Relaxed structures from a DFT study of these cases:
- H2O adsorbed on a full inhibitor layer of hexanethiol (bound by HexSH → C6H13S* + ½ H2; 6.1 per nm²) on bare W(110)
- the reaction C6H13S* + H2O → HexSH + OH* at a full inhibitor layer of hexanethiol (bound by HexSH → C6H13S* + ½ H2; 6.1 per nm²) on bare W(110)

They can include metastable forms and reference structures, such as a clean host or a free molecule. Learned potentials proposed many of the starting structures, and made any amorphous part.

A slab (C48H105OS8W84), relaxed in r2SCAN+rVV10 with the first 42 atoms held:
246
Lattice="12.9382 0 0 -5.9863 11.47 0 0 0 32.5" pbc="T T F"
W 3.862 0.273 6
W 11.586 0.819 6
W 6.373 1.365 6
W 1.159 1.912 6
W 8.883 2.458 6
W 3.669 3.004 6
W -1.545 3.55 6
W 6.179 4.096 6
W 0.965 4.643 6
W 8.69 5.189 6
W 3.476 5.735 6
W -1.738 6.281 6
W 5.986 6.827 6
W 0.772 7.374 6
W 8.497 7.92 6
W 3.283 8.466 6
W -1.931 9.012 6
W 5.793 9.558 6
W 0.579 10.104 6
W -4.635 10.651 6
W 3.09 11.197 6
W 0 0 8.235
W 7.724 0.546 8.235
W 2.51 1.092 8.235
W 10.235 1.639 8.235
W 5.021 2.185 8.235
W -0.193 2.731 8.235
W 7.531 3.277 8.235
W 2.317 3.823 8.235
W 10.042 4.37 8.235
W 4.828 4.916 8.235
W -0.386 5.462 8.235
W 7.338 6.008 8.235
W 2.124 6.554 8.235
W -3.09 7.101 8.235
W 4.635 7.647 8.235
W -0.579 8.193 8.235
W 7.145 8.739 8.235
W 1.931 9.285 8.235
W -3.283 9.832 8.235
W 4.441 10.378 8.235
W -0.772 10.924 8.235
W 6.385 1.367 10.448
W -1.756 6.295 10.448
W 8.48 7.932 10.443
W 0.565 10.101 10.441
W 3.856 0.278 10.484
W 11.603 0.831 10.483
W 1.191 1.94 10.482
W 8.889 2.455 10.477
W 3.679 2.988 10.46
W -1.544 3.549 10.502
W 6.181 4.098 10.46
W 0.959 4.647 10.487
W 8.7 5.188 10.456
W 3.477 5.725 10.503
W 5.984 6.81 10.454
W 0.759 7.359 10.479
W 3.273 8.469 10.474
W -1.943 9.009 10.471
W 5.774 9.54 10.476
W -4.625 10.669 10.477
W 3.1 11.206 10.488
W 7.718 0.529 12.609
W 5.041 2.17 12.632
W 10.02 4.388 12.617
W 4.831 4.9 12.636
W 7.35 6.01 12.615
W 2.137 6.584 12.621
W 7.163 8.784 12.595
W 1.95 9.287 12.638
W -0.684 10.917 12.61
W 6.942 11.465 12.587
W -0.189 2.699 12.673
W 7.535 3.285 12.651
W -0.435 5.508 12.732
W -3.103 7.161 12.661
W -0.579 8.192 12.669
W -3.352 9.812 12.655
W 4.526 10.448 12.678
W 2.548 1.073 12.751
W 10.253 1.66 12.828
W 2.353 3.79 12.782
W 4.647 7.629 12.779
S 1.243 5.209 14.426
S 3.547 9.059 14.412
O -3.34 11.047 14.356
S 8.316 1.939 14.522
S -2.318 5.839 14.549
S 5.822 6.263 14.466
S 3.586 2.575 14.557
S -0.196 9.574 14.658
H -2.437 11.118 14.706
S 11.617 2.406 14.769
H -0.058 0.503 15.675
H 8.619 5.154 15.704
H 6.415 1.216 15.803
H -2.374 9.327 15.812
H 7.723 0.024 15.899
H 11.137 0.374 15.97
C 7.49 1.09 15.972
C 11.99 1.057 15.993
H 9.981 4.05 16.027
H 5.809 4.432 15.988
C 9.674 5.099 15.988
H -0.213 4.44 16.118
H 4.29 5.347 16.079
C 5.381 5.436 16.071
H -1.271 7.984 16.103
H 2.043 8.535 16.148
C 3.136 8.539 16.141
C -1.34 9.073 16.058
H 3.567 0.784 16.189
H 2.036 1.659 16.179
C 3.122 1.779 16.197
C 0.848 4.694 16.161
H 3.492 7.509 16.198
H 1.412 3.771 16.293
H 0.582 6.613 17.108
H 7.764 2.795 17.243
H 7.007 6.281 17.19
H -3.369 6.843 17.249
H 5.536 7.228 17.25
H 4.795 9.428 17.195
H 3.348 10.425 17.155
H 9.065 1.623 17.326
C -0.787 1.733 17.347
C 7.972 1.717 17.264
C 1.148 5.686 17.261
C -2.94 5.834 17.274
H -1.853 5.968 17.347
H 2.209 5.96 17.257
C 5.917 6.201 17.266
C 3.701 9.393 17.254
C -0.842 9.712 17.341
H -0.927 10.805 17.275
H 0.147 2.305 17.362
C 3.622 2.545 17.402
H 4.714 2.634 17.353
H 3.234 3.57 17.405
H 0.233 9.51 17.439
H 11.353 2.481 17.45
H 7.53 0.017 18.519
H -0.015 0.092 18.536
C 7.343 1.098 18.508
H 6.251 1.209 18.464
H 9.951 4.074 18.511
H 8.433 4.943 18.472
C 9.52 5.084 18.514
H 11.174 0.249 18.561
C 12.107 0.825 18.569
H 5.935 4.51 18.601
H -0.274 4.761 18.594
C 0.786 5.047 18.602
H 4.436 5.412 18.614
C 5.528 5.53 18.579
H -1.519 8.113 18.607
H 2.153 8.753 18.602
C 3.249 8.805 18.59
C -1.55 9.209 18.594
H -2.613 9.481 18.561
H 3.61 0.809 18.675
H 2.121 1.728 18.71
C 3.214 1.833 18.689
H 1.34 4.104 18.7
H 3.592 7.763 18.65
H 8.962 1.635 19.821
C 7.866 1.723 19.795
H 11.395 2.408 19.835
H 7.656 2.801 19.786
C 9.895 5.786 19.814
C 1.071 5.908 19.823
H -1.958 5.955 19.831
H 2.125 6.214 19.822
C 5.986 6.285 19.819
H 7.078 6.386 19.806
H -3.498 6.785 19.839
H 0.486 6.837 19.772
H 5.59 7.308 19.793
C 3.723 9.552 19.828
H 4.82 9.6 19.837
H 3.375 10.592 19.789
C -0.75 1.647 19.852
H 0.192 2.211 19.864
H 4.772 2.635 19.94
H 0.151 9.474 19.88
C -0.915 9.742 19.872
H -0.94 10.838 19.868
C 3.678 2.539 19.954
H 3.291 3.566 19.965
H 6.189 1.192 21.03
H 9.93 4.004 21.013
H 8.404 4.853 21.046
H 7.489 0.027 21.061
H 11.115 0.295 21.121
C 12.066 0.837 21.133
C 7.282 1.104 21.057
H 5.938 4.578 21.123
H -0.286 4.841 21.106
C 9.489 5.007 21.057
C 0.759 5.174 21.122
H 4.457 5.504 21.109
C 5.55 5.604 21.11
H 3.586 7.856 21.132
H -1.541 8.124 21.137
H 2.133 8.823 21.073
C 3.227 8.891 21.109
C -1.566 9.22 21.146
H -2.628 9.496 21.149
H 12.851 0.071 21.159
H 3.628 0.793 21.204
H 2.15 1.728 21.225
C 3.243 1.82 21.224
H 1.359 4.256 21.163
C 7.816 1.741 22.331
C -0.794 1.701 22.385
H 8.906 1.659 22.383
H 11.367 2.471 22.376
H 7.569 2.806 22.371
C 9.898 5.693 22.354
H -1.954 5.796 22.419
C 1.02 6.012 22.365
H 2.072 6.307 22.426
C 5.998 6.342 22.362
H 7.087 6.419 22.402
H -3.465 6.698 22.417
H 0.425 6.929 22.353
H 5.595 7.357 22.384
H 0.165 9.467 22.432
C 3.656 9.609 22.38
C -0.895 9.738 22.412
H 4.745 9.676 22.448
H 3.264 10.629 22.409
H 0.169 2.216 22.452
C 3.704 2.521 22.495
H 4.794 2.594 22.53
H 3.307 3.538 22.548
H -0.95 10.828 22.473
H 7.402 1.268 23.224
H 9.563 5.132 23.229
H 12.017 1.11 23.294
H 0.773 5.466 23.278
H 5.666 5.832 23.269
H 3.296 9.09 23.271
H -1.359 9.329 23.311
H 3.376 1.988 23.39
